Relaxed structures from a DFT study of Si(nPr)Cl3 adsorbed on Si0.5Ge0.5(100)-(2×1), with one H on each dimer atom

They can include metastable forms and reference structures, such as a clean host or a free molecule. Learned potentials proposed many of the starting structures, and made any amorphous part.

A slab (C3Cl3Ge28H31Si29), relaxed in r2SCAN+rVV10 with the first 32 atoms held:
94
Lattice="11.0667 0 0 0 11.0667 0 0 0 32" pbc="T T F"
H 3.598 0.842 5.015
H 9.121 0.841 5.006
H 4.704 1.916 5.021
H 10.257 1.954 5.036
H 0.807 3.582 5.037
H 6.372 3.599 5.017
H 1.93 4.685 5.029
H 7.483 4.721 5.046
H 9.133 6.326 5.044
H 3.584 6.371 5
H 4.724 7.489 5.036
H 10.237 7.505 5.044
H 0.831 9.102 5.049
H 6.342 9.119 5.042
H 1.928 10.234 5.017
H 7.467 10.225 5.018
Ge 2.767 0 5.959
Ge 8.3 0 5.959
Si 0 2.767 5.959
Ge 5.533 2.767 5.959
Ge 2.767 5.533 5.959
Si 8.3 5.533 5.959
Si 0 8.3 5.959
Si 5.533 8.3 5.959
Si 1.383 1.383 7.343
Ge 6.917 1.383 7.343
Si 4.15 4.15 7.343
Ge 9.683 4.15 7.343
Si 1.383 6.917 7.343
Si 6.917 6.917 7.343
Ge 4.15 9.683 7.343
Ge 9.683 9.683 7.343
Si 2.725 2.808 8.676
Si 0.053 5.513 8.702
Ge 5.532 5.533 8.721
Ge 2.753 8.276 8.742
Si 8.259 8.304 8.688
Si 5.549 11.049 8.714
Ge 11.063 0.045 8.76
Ge 8.331 2.74 8.787
Ge 4.119 1.387 9.986
Ge 9.671 6.902 9.983
Si 1.37 4.131 10.138
Si 6.93 4.162 10.06
Si 1.394 9.698 10.055
Si 9.715 1.4 10.228
Ge 4.158 6.915 10.223
Ge 6.905 9.669 10.167
Si 8.284 5.544 11.345
Si 2.768 11.055 11.348
Ge 5.532 2.778 11.373
Ge 11.056 8.322 11.368
Si 0.038 2.767 11.577
Ge 2.727 5.492 11.63
Si 5.534 8.306 11.632
Ge 8.34 11.061 11.634
Si 1.458 1.286 12.812
Ge 9.633 4.243 12.843
Si 6.992 6.842 12.822
Si 4.078 9.772 12.828
Ge 6.831 1.438 12.936
Ge 1.284 6.989 12.947
Si 9.779 9.611 12.909
Ge 4.225 4.076 12.968
Si 4.997 0.445 14.104
Ge 3.258 2.159 14.145
Si 6.081 5.088 14.099
Si 10.507 6.056 14.137
Ge 8.787 7.788 14.112
Ge 2.265 8.889 14.13
Si 0.507 10.598 14.066
Ge 7.782 3.329 14.154
H 5.342 0.016 15.492
H 5.779 5.54 15.485
H 10.808 5.652 15.54
H 8.35 8.154 15.539
H 0.163 11.018 15.457
H 2.812 2.458 15.585
H 8.197 2.999 15.599
H 2.671 8.583 15.578
Cl 2.723 5.507 16.203
H 5.006 3.325 16.55
H 6.639 1.616 17.342
C 5.372 3.361 17.582
H 6.213 4.061 17.582
H 5.03 1.256 17.97
C 5.849 1.978 18.003
Si 3.58 5.545 18.06
Cl 5.035 6.978 18.053
H 3.414 3.191 18.508
C 4.263 3.887 18.498
H 6.242 1.993 19.022
Cl 2.141 6.099 19.396
H 4.619 3.949 19.533

A slab (C3Cl3Ge28H31Si29), relaxed in r2SCAN+rVV10 with the first 32 atoms held:
94
Lattice="11.0667 0 0 0 11.0667 0 0 0 32" pbc="T T F"
H 3.598 0.842 5.015
H 9.121 0.841 5.006
H 4.704 1.916 5.021
H 10.257 1.954 5.036
H 0.807 3.582 5.037
H 6.372 3.599 5.017
H 1.93 4.685 5.029
H 7.483 4.721 5.046
H 9.133 6.326 5.044
H 3.584 6.371 5
H 4.724 7.489 5.036
H 10.237 7.505 5.044
H 0.831 9.102 5.049
H 6.342 9.119 5.042
H 1.928 10.234 5.017
H 7.467 10.225 5.018
Ge 2.767 0 5.959
Ge 8.3 0 5.959
Si 0 2.767 5.959
Ge 5.533 2.767 5.959
Ge 2.767 5.533 5.959
Si 8.3 5.533 5.959
Si 0 8.3 5.959
Si 5.533 8.3 5.959
Si 1.383 1.383 7.343
Ge 6.917 1.383 7.343
Si 4.15 4.15 7.343
Ge 9.683 4.15 7.343
Si 1.383 6.917 7.343
Si 6.917 6.917 7.343
Ge 4.15 9.683 7.343
Ge 9.683 9.683 7.343
Si 2.725 2.808 8.675
Si 0.052 5.512 8.703
Ge 5.531 5.534 8.72
Ge 2.753 8.277 8.742
Si 8.259 8.303 8.688
Si 5.549 11.047 8.715
Ge 11.064 0.045 8.759
Ge 8.331 2.741 8.787
Ge 4.118 1.385 9.987
Ge 9.667 6.9 9.986
Si 1.371 4.13 10.137
Si 6.929 4.162 10.059
Si 1.395 9.7 10.055
Si 9.716 1.398 10.227
Ge 4.159 6.915 10.223
Ge 6.904 9.665 10.169
Si 8.277 5.544 11.349
Ge 5.532 2.777 11.371
Ge 11.056 8.322 11.365
Si 2.768 11.056 11.353
Si 0.039 2.764 11.575
Ge 2.729 5.491 11.628
Si 5.534 8.303 11.638
Ge 8.341 11.058 11.631
Si 1.458 1.287 12.818
Ge 9.633 4.238 12.838
Si 6.988 6.837 12.838
Si 4.078 9.771 12.834
Ge 6.831 1.434 12.93
Ge 1.286 6.99 12.94
Si 9.779 9.609 12.907
Ge 4.227 4.074 12.966
Si 5 0.446 14.105
Ge 3.263 2.16 14.147
Si 6.08 5.074 14.116
Si 10.508 6.055 14.119
Ge 8.791 7.787 14.113
Ge 2.261 8.887 14.131
Si 0.505 10.595 14.066
Ge 7.786 3.321 14.151
H 5.35 0.031 15.496
H 5.77 5.489 15.514
H 10.808 5.645 15.515
H 8.368 8.153 15.544
H 0.159 11.009 15.458
H 2.835 2.463 15.592
H 8.199 2.985 15.595
H 2.662 8.578 15.58
Cl 2.784 5.503 16.216
H 0.503 3.332 16.429
H 9.863 1.647 17.118
C 0.085 3.364 17.441
H 10.327 4.082 17.409
H 0.361 1.248 17.829
C 10.623 1.988 17.823
Si 1.894 5.504 18.058
Cl 0.49 6.989 18.083
C 1.157 3.851 18.422
H 1.993 3.142 18.454
H 10.177 2.003 18.82
H 0.754 3.896 19.441
Cl 3.324 5.967 19.439

A slab (C3Cl3Ge28H31Si29), relaxed in r2SCAN+rVV10 with the first 32 atoms held:
94
Lattice="11.0667 0 0 0 11.0667 0 0 0 32" pbc="T T F"
H 3.598 0.842 5.015
H 9.121 0.841 5.006
H 4.704 1.916 5.021
H 10.257 1.954 5.036
H 0.807 3.582 5.037
H 6.372 3.599 5.017
H 1.93 4.685 5.029
H 7.483 4.721 5.046
H 9.133 6.326 5.044
H 3.584 6.371 5
H 4.724 7.489 5.036
H 10.237 7.505 5.044
H 0.831 9.102 5.049
H 6.342 9.119 5.042
H 1.928 10.234 5.017
H 7.467 10.225 5.018
Ge 2.767 0 5.959
Ge 8.3 0 5.959
Si 0 2.767 5.959
Ge 5.533 2.767 5.959
Ge 2.767 5.533 5.959
Si 8.3 5.533 5.959
Si 0 8.3 5.959
Si 5.533 8.3 5.959
Si 1.383 1.383 7.343
Ge 6.917 1.383 7.343
Si 4.15 4.15 7.343
Ge 9.683 4.15 7.343
Si 1.383 6.917 7.343
Si 6.917 6.917 7.343
Ge 4.15 9.683 7.343
Ge 9.683 9.683 7.343
Si 2.725 2.808 8.675
Si 0.052 5.513 8.703
Ge 5.532 5.534 8.721
Ge 2.753 8.277 8.742
Si 8.259 8.303 8.689
Si 5.549 11.047 8.714
Ge 11.064 0.044 8.761
Ge 8.332 2.741 8.787
Ge 4.119 1.385 9.984
Ge 9.67 6.901 9.986
Si 1.371 4.132 10.138
Si 6.932 4.163 10.059
Si 1.395 9.7 10.057
Si 9.717 1.4 10.228
Ge 4.159 6.917 10.223
Ge 6.905 9.666 10.167
Si 8.282 5.544 11.35
Ge 5.532 2.778 11.366
Ge 11.056 8.322 11.37
Si 2.768 11.058 11.353
Si 0.04 2.768 11.577
Ge 2.729 5.493 11.629
Si 5.534 8.305 11.637
Ge 8.34 11.059 11.631
Si 1.462 1.292 12.817
Ge 9.634 4.24 12.844
Si 6.989 6.838 12.832
Si 4.081 9.776 12.833
Ge 6.831 1.438 12.926
Ge 1.286 6.989 12.948
Si 9.778 9.612 12.909
Ge 4.227 4.074 12.959
Si 4.998 0.456 14.102
Si 6.081 5.072 14.1
Si 10.509 6.053 14.138
Ge 8.79 7.786 14.112
Ge 2.26 8.896 14.126
Si 0.503 10.604 14.065
Ge 3.261 2.17 14.151
Ge 7.785 3.32 14.151
H 5.35 0.04 15.491
H 5.774 5.489 15.493
H 10.812 5.651 15.541
H 8.361 8.151 15.544
H 0.161 11.016 15.459
H 2.833 2.482 15.591
H 8.19 2.983 15.596
H 2.661 8.598 15.58
Cl 2.745 5.578 16.217
H 5.042 7.817 16.394
H 6.755 9.486 17.098
H 6.266 7.055 17.39
C 5.448 7.782 17.411
C 5.989 9.152 17.799
H 5.193 9.899 17.805
Cl 5.079 4.183 18.106
Si 3.646 5.64 18.052
C 4.359 7.31 18.38
H 3.518 8.015 18.38
H 6.432 9.128 18.797
H 4.741 7.293 19.407
Cl 2.234 5.19 19.456

A slab (C3Cl3Ge28H31Si29), relaxed in r2SCAN+rVV10 with the first 32 atoms held:
94
Lattice="11.0667 0 0 0 11.0667 0 0 0 32" pbc="T T F"
H 3.598 0.842 5.015
H 9.121 0.841 5.006
H 4.704 1.916 5.021
H 10.257 1.954 5.036
H 0.807 3.582 5.037
H 6.372 3.599 5.017
H 1.93 4.685 5.029
H 7.483 4.721 5.046
H 9.133 6.326 5.044
H 3.584 6.371 5
H 4.724 7.489 5.036
H 10.237 7.505 5.044
H 0.831 9.102 5.049
H 6.342 9.119 5.042
H 1.928 10.234 5.017
H 7.467 10.225 5.018
Ge 2.767 0 5.959
Ge 8.3 0 5.959
Si 0 2.767 5.959
Ge 5.533 2.767 5.959
Ge 2.767 5.533 5.959
Si 8.3 5.533 5.959
Si 0 8.3 5.959
Si 5.533 8.3 5.959
Si 1.383 1.383 7.343
Ge 6.917 1.383 7.343
Si 4.15 4.15 7.343
Ge 9.683 4.15 7.343
Si 1.383 6.917 7.343
Si 6.917 6.917 7.343
Ge 4.15 9.683 7.343
Ge 9.683 9.683 7.343
Si 2.726 2.806 8.675
Si 0.05 5.513 8.702
Ge 5.534 5.533 8.721
Ge 2.752 8.278 8.742
Si 8.258 8.305 8.689
Si 5.552 11.047 8.714
Ge 11.062 0.046 8.76
Ge 8.332 2.739 8.787
Ge 4.122 1.385 9.984
Ge 9.665 6.901 9.986
Si 1.366 4.127 10.132
Si 6.933 4.161 10.061
Si 1.392 9.701 10.055
Si 9.71 1.395 10.232
Ge 4.165 6.921 10.219
Ge 6.91 9.671 10.172
Si 2.771 11.056 11.347
Ge 5.538 2.772 11.371
Si 8.28 5.543 11.353
Ge 11.047 8.328 11.366
Si 0.033 2.763 11.575
Ge 2.728 5.493 11.607
Si 5.541 8.309 11.637
Ge 8.339 11.06 11.652
Si 1.457 1.286 12.808
Ge 9.632 4.236 12.847
Si 6.992 6.842 12.838
Si 4.083 9.777 12.83
Ge 4.221 4.08 12.942
Ge 1.288 6.985 12.918
Si 9.779 9.605 12.929
Ge 6.827 1.44 12.955
Si 4.977 0.459 14.114
Ge 3.247 2.183 14.135
Si 6.056 5.09 14.105
Si 10.53 6.046 14.124
Ge 8.802 7.768 14.127
Ge 2.273 8.87 14.114
Si 0.526 10.585 14.058
Ge 7.77 3.345 14.162
H 5.289 0.042 15.51
H 5.713 5.503 15.498
H 10.87 5.649 15.521
H 0.224 11.007 15.451
H 2.815 2.518 15.573
H 8.179 3.05 15.615
H 8.374 8.097 15.562
H 2.67 8.534 15.561
Cl 8.262 0.034 16.196
H 10.531 2.222 16.377
H 1.167 3.918 17.045
H 0.722 1.482 17.344
C 10.96 2.194 17.384
C 0.417 3.574 17.759
H 10.674 4.308 17.774
Si 9.177 0.041 18.025
Cl 10.597 9.637 18.033
C 9.902 1.701 18.377
H 9.061 2.403 18.416
H 0.875 3.562 18.75
H 10.316 1.662 19.392
Cl 7.771 10.634 19.426
